Relaxed structures from a DFT study of the aqueous cleavage of the Si-N bond of Si(NHSiH3)(NH2)2-NHSiH3 (a cluster model of silicon nitride) by H3PO4; 3 further explicit waters

They can include metastable forms and fragments. Learned potentials proposed many of the starting structures.

The reactants' complex (21 H, 4 N, 7 O, 1 P and 3 Si atoms, singlet), relaxed in B3LYP-D4 in a continuum of water:
36
pbc="F F F"
N 0.027 -0.477 -1.781
Si -0.107 1.114 -0.9
N 1.483 1.767 -1.042
N -1.368 1.925 -1.704
Si -1.791 3.608 -1.619
N -0.419 0.816 0.737
Si -1.887 0.955 1.652
O 3.935 -2.013 1.25
P 2.689 -1.153 0.723
O 3.413 0.044 -0.048
O 1.866 -1.952 -0.26
O 1.975 -0.635 1.939
O -0.133 -1.848 3.121
O -2.239 -1.963 -1.045
O -0.475 -3.105 0.661
H 0.257 -0.385 -2.777
H -0.864 -1.026 -1.701
H 1.676 2.578 -0.451
H 1.803 1.979 -1.99
H -1.987 1.344 -2.274
H -0.879 4.229 -0.628
H -3.199 3.786 -1.188
H -1.622 4.283 -2.931
H 0.365 0.402 1.262
H -2.709 2.055 1.095
H -2.708 -0.282 1.639
H -1.534 1.263 3.059
H 4.42 -2.487 0.552
H 2.748 0.69 -0.444
H 0.765 -1.074 -1.333
H 0.191 -2.438 3.818
H 0.678 -1.421 2.743
H -2.578 -2.655 -1.633
H -1.671 -2.438 -0.38
H 0.375 -2.752 0.304
H -0.497 -2.736 1.574

The products' complex (21 H, 4 N, 7 O, 1 P and 3 Si atoms, singlet), relaxed in B3LYP-D4 in a continuum of water:
36
pbc="F F F"
N -1.104 -0.216 -1.808
Si 0.159 -0.336 -0.46
N 0.866 1.364 -0.928
N 1.601 -1.17 -0.808
Si 1.972 -2.822 -0.409
N 2.782 1.885 1.236
Si 3.46 0.423 1.903
O -0.594 -1.475 2.842
P -1.165 -1.005 1.549
O -0.626 -1.794 0.264
O -0.424 0.348 0.991
O -2.664 -0.817 1.485
O -3.592 -1.456 -1.016
O -1.876 2.465 -1.253
O -3.502 1.688 0.791
H -0.722 -0.463 -2.729
H -1.934 -0.822 -1.638
H 0.13 2.085 -0.934
H 1.58 1.633 -0.207
H 2.361 -0.66 -1.257
H 3.348 -3.062 -0.914
H 1.962 -3.079 1.05
H 1.06 -3.789 -1.067
H -3.668 -2.419 -1.088
H 4.377 0.653 3.055
H 4.231 -0.252 0.833
H 2.346 -0.434 2.362
H -4.434 1.601 0.542
H -1.471 0.758 -1.875
H 3.458 2.543 0.842
H -3.218 0.775 1.048
H -3.341 -1.29 -0.073
H -2.339 3.092 -1.828
H -2.515 2.241 -0.526
H 1.327 1.399 -1.843
H 2.171 2.411 1.867

An intermediate (21 H, 4 N, 7 O, 1 P and 3 Si atoms, singlet), relaxed in B3LYP-D4 in a continuum of water:
36
pbc="F F F"
N -1.021 -1.884 0.993
Si -0.819 -0.163 0.056
N -0.445 1.592 -0.765
N -0.321 -0.995 -1.373
Si 0.019 -0.517 -3.002
N -2.46 0.26 0.391
Si -3.452 1.661 0.154
O 1.91 1.897 2.215
P 1.823 0.648 1.387
O 0.292 0.232 1.254
O 2.434 0.687 0.009
O 2.445 -0.543 2.255
O -0.146 3.534 1.401
O 1.809 -2.806 0.963
O 2.995 -1.663 -1.188
H -1.3 -1.749 1.969
H -0.111 -2.375 1.016
H -1.02 1.882 -1.562
H -0.496 2.35 -0.055
H 3.958 -1.762 -1.17
H 1.189 0.396 -3.094
H 0.293 -1.746 -3.783
H -1.128 0.208 -3.613
H 0.593 2.996 1.781
H -3.111 2.776 1.077
H -4.858 1.258 0.393
H -3.315 2.189 -1.228
H 2.195 -3.654 1.228
H -1.705 -2.523 0.574
H 2.819 -0.766 -0.793
H 2.267 -1.442 1.855
H -0.877 3.438 2.031
H 2.262 -2.547 0.117
H -0.26 -2.008 -1.277
H 0.534 1.614 -1.075
H -2.99 -0.477 0.857

An intermediate (21 H, 4 N, 7 O, 1 P and 3 Si atoms, singlet), relaxed in B3LYP-D4 in a continuum of water:
36
pbc="F F F"
N -1.536 0.572 -0.671
Si 0.138 0.145 -0.953
N 0.11 1.379 -2.56
N 0.527 -1.169 -2.015
Si 0.991 -2.787 -1.628
N 1.424 1.123 -0.263
Si 2.536 0.579 0.962
O 0.308 -2.176 2.682
P -0.585 -1.558 1.671
O 0.196 -0.956 0.476
O -1.531 -0.43 2.247
O -1.606 -2.625 1.12
O -0.032 3.174 1.149
O -0.565 1.691 3.351
O -2.92 -1.8 -0.994
H -1.822 0.624 0.306
H -1.93 1.372 -1.164
H -0.062 2.356 -2.299
H 0.992 1.369 -3.081
H 0.596 -0.965 -3.01
H 2.139 -2.871 -0.691
H -0.104 -3.61 -1.06
H 1.404 -3.419 -2.91
H 0.592 3.901 1.292
H 1.917 0.543 2.306
H 3.635 1.581 0.992
H 3.142 -0.747 0.688
H -2.158 -2.346 0.317
H -2.503 -0.887 -1.005
H 1.863 1.788 -0.901
H -3.86 -1.652 -0.81
H -0.339 2.29 2.59
H 0.283 1.503 3.783
H -1.093 0.378 2.689
H -0.624 1.127 -3.23
H 0.473 2.502 0.625

An intermediate (21 H, 4 N, 7 O, 1 P and 3 Si atoms, singlet), relaxed in B3LYP-D4 in a continuum of water:
36
pbc="F F F"
N -1.575 0.801 1.1
Si 0.007 0.517 0.463
N 0.585 -0.143 2.213
N 1.262 1.712 0.402
Si 1.108 3.435 0.405
N -0.668 1.012 -1.351
Si 0.588 1.184 -2.632
O 1.749 -3.055 0.195
P 0.399 -2.526 -0.195
O -0.609 -2.876 0.999
O 0.447 -0.938 -0.214
O -0.169 -2.975 -1.515
O 3.203 -1.302 1.654
O -2.224 -1.366 -2.144
O -2.947 -1.688 0.522
H -1.704 0.892 2.106
H -2.226 1.414 0.615
H 0.022 -0.937 2.536
H 1.564 -0.484 2.171
H 2.157 1.389 0.777
H 1.053 4.014 1.775
H 2.256 4.058 -0.299
H -0.156 3.78 -0.291
H 2.728 -1.995 1.125
H 1.059 2.582 -2.607
H 1.685 0.232 -2.397
H -0.074 0.898 -3.925
H -2.59 -0.81 0.8
H -1.541 -2.533 0.844
H -1.333 0.267 -1.637
H -2.907 -1.636 -0.46
H 3.65 -1.786 2.363
H -2.644 -1.571 -2.991
H -1.473 -2.012 -2.036
H 0.542 0.574 2.944
H -1.226 1.874 -1.318

A reactant or product on its own (10 H, 3 N, 4 O, 1 P and 2 Si atoms, singlet), relaxed in B3LYP-D4 in a continuum of water:
20
pbc="F F F"
N -1.908 0.46 1.184
Si -0.636 -0.218 0.328
N -1.366 -0.531 -1.332
N 0.018 -1.597 1.034
Si 1.675 -2.143 0.97
O 0.663 0.694 -0.099
P 0.857 1.961 -1.097
O 2.284 1.98 -1.52
O -0.247 1.906 -2.11
O 0.523 3.218 -0.146
H -1.85 0.603 2.19
H -2.587 1.084 0.751
H -2.37 -0.75 -1.323
H -1.211 0.333 -1.903
H -0.624 -2.191 1.561
H 2.569 -1.302 1.803
H 2.173 -2.111 -0.426
H 1.695 -3.533 1.483
H -0.894 -1.299 -1.828
H 1.235 3.435 0.479
